Relaxed crystal structures

Pb2HgS2I2 (C2/m), relaxed in r2SCAN+rVV10:
{"group": "C2/m", "cell": {"a": 13.934, "b": 4.398, "c": 9.108, "beta": 126.75}, "sites": [["Pb", "4i", 0.1496, 0, 0.7348], ["Hg", "2a", 0, 0, 0], ["S", "4i", 0.1932, 0, 0.077], ["I", "4i", 0.4298, 0, 0.6487]]}

Cs2PbHgI6 (I4/m), relaxed in r2SCAN+rVV10:
{"group": "I4/m", "cell": {"a": 8.361, "c": 12.751}, "sites": [["Cs", "4d", 0, 0.5, 0.25], ["Hg", "2a", 0, 0, 0], ["Pb", "2b", 0, 0, 0.5], ["I", "4e", 0, 0, 0.2496], ["I", "8h", 0.1766, 0.3037, 0]]}

Pb4HgTe5 (P3m1), relaxed in r2SCAN+rVV10:
{"group": "P3m1", "cell": {"a": 4.579, "c": 19.151}, "sites": [["Te", "1a", 0, 0, 0], ["Pb", "1c", "2/3", "1/3", 0.1119], ["Te", "1b", "1/3", "2/3", 0.1993], ["Pb", "1a", 0, 0, 0.311], ["Te", "1c", "2/3", "1/3", 0.3988], ["Pb", "1b", "1/3", "2/3", 0.5106], ["Te", "1a", 0, 0, 0.5983], ["Pb", "1c", "2/3", "1/3", 0.7112], ["Te", "1b", "1/3", "2/3", 0.7946], ["Hg", "1b", "1/3", "2/3", 0.9389]]}

Pb4HgTe5 (I4/m), relaxed in r2SCAN+rVV10:
{"group": "I4/m", "cell": {"a": 10.109, "c": 6.436}, "sites": [["Hg", "2a", 0, 0, 0], ["Pb", "8h", 0.2002, 0.4041, 0], ["Te", "2b", 0, 0, 0.5], ["Te", "8h", 0.2895, 0.097, 0]]}

PbHgSnTe3 (R3m), relaxed in r2SCAN+rVV10:
{"group": "R3m", "cell": {"a": 4.536, "c": 34.372}, "sites": [["Te", "3a", 0, 0, 0], ["Pb", "3a", 0, 0, 0.3978], ["Te", "3a", 0, 0, 0.7799], ["Sn", "3a", 0, 0, 0.174], ["Te", "3a", 0, 0, 0.5517], ["Hg", "3a", 0, 0, 0.6332]]}

Pb2Bi2HgTe5 (R-3m), relaxed in r2SCAN+rVV10:
{"group": "R-3m", "cell": {"a": 4.511, "c": 57.185}, "sites": [["Hg", "3a", 0, 0, 0], ["Te", "6c", 0, 0, 0.2974], ["Bi", "6c", 0, 0, 0.3986], ["Te", "6c", 0, 0, 0.0998], ["Pb", "6c", 0, 0, 0.2002], ["Te", "3b", 0, 0, 0.5]]}

Pb2Bi2HgSe5 (R-3m), relaxed in r2SCAN:
{"group": "R-3m", "cell": {"a": 4.241, "c": 58.928}, "sites": [["Hg", "3a", 0, 0, 0], ["Se", "6c", 0, 0, 0.2872], ["Bi", "6c", 0, 0, 0.405], ["Se", "6c", 0, 0, 0.1042], ["Pb", "6c", 0, 0, 0.1981], ["Se", "3b", 0, 0, 0.5]]}

PbHgSb2Te4 (R-3m), relaxed in r2SCAN+rVV10:
{"group": "R-3m", "cell": {"a": 4.418, "c": 45.44}, "sites": [["Hg", "3a", 0, 0, 0], ["Te", "6c", 0, 0, 0.3786], ["Sb", "6c", 0, 0, 0.2518], ["Te", "6c", 0, 0, 0.1235], ["Pb", "3b", 0, 0, 0.5]]}

PbBi2HgTe4 (P3m1), relaxed in r2SCAN+rVV10:
{"group": "P3m1", "cell": {"a": 4.433, "c": 16.224}, "sites": [["Pb", "1a", 0, 0, 0], ["Te", "1b", "1/3", "2/3", 0.1198], ["Bi", "1c", "2/3", "1/3", 0.2449], ["Te", "1a", 0, 0, 0.3495], ["Hg", "1b", "1/3", "2/3", 0.4951], ["Te", "1a", 0, 0, 0.6495], ["Bi", "1b", "1/3", "2/3", 0.7546], ["Te", "1c", "2/3", "1/3", 0.8788]]}

PbBi2HgTe4 (R-3m), relaxed in r2SCAN+rVV10:
{"group": "R-3m", "cell": {"a": 4.41, "c": 49.863}, "sites": [["Pb", "3a", 0, 0, 0], ["Te", "6c", 0, 0, 0.2938], ["Bi", "6c", 0, 0, 0.4137], ["Te", "6c", 0, 0, 0.1147], ["Hg", "3b", 0, 0, 0.5]]}

Pb2Bi2HgTe5 (P-3m1), relaxed in r2SCAN+rVV10:
{"group": "P-3m1", "cell": {"a": 4.449, "c": 20.301}, "sites": [["Te", "1a", 0, 0, 0], ["Pb", "2d", "1/3", "2/3", 0.0961], ["Te", "2d", "1/3", "2/3", 0.8084], ["Bi", "2c", 0, 0, 0.2911], ["Te", "2d", "1/3", "2/3", 0.3742], ["Hg", "1b", 0, 0, 0.5]]}

Pb2Bi2HgTe5 (P-3m1), relaxed in r2SCAN:
{"group": "P-3m1", "cell": {"a": 4.484, "c": 20.815}, "sites": [["Te", "1a", 0, 0, 0], ["Pb", "2d", "1/3", "2/3", 0.0941], ["Te", "2d", "1/3", "2/3", 0.8125], ["Bi", "2c", 0, 0, 0.2851], ["Te", "2d", "1/3", "2/3", 0.3652], ["Hg", "1b", 0, 0, 0.5]]}
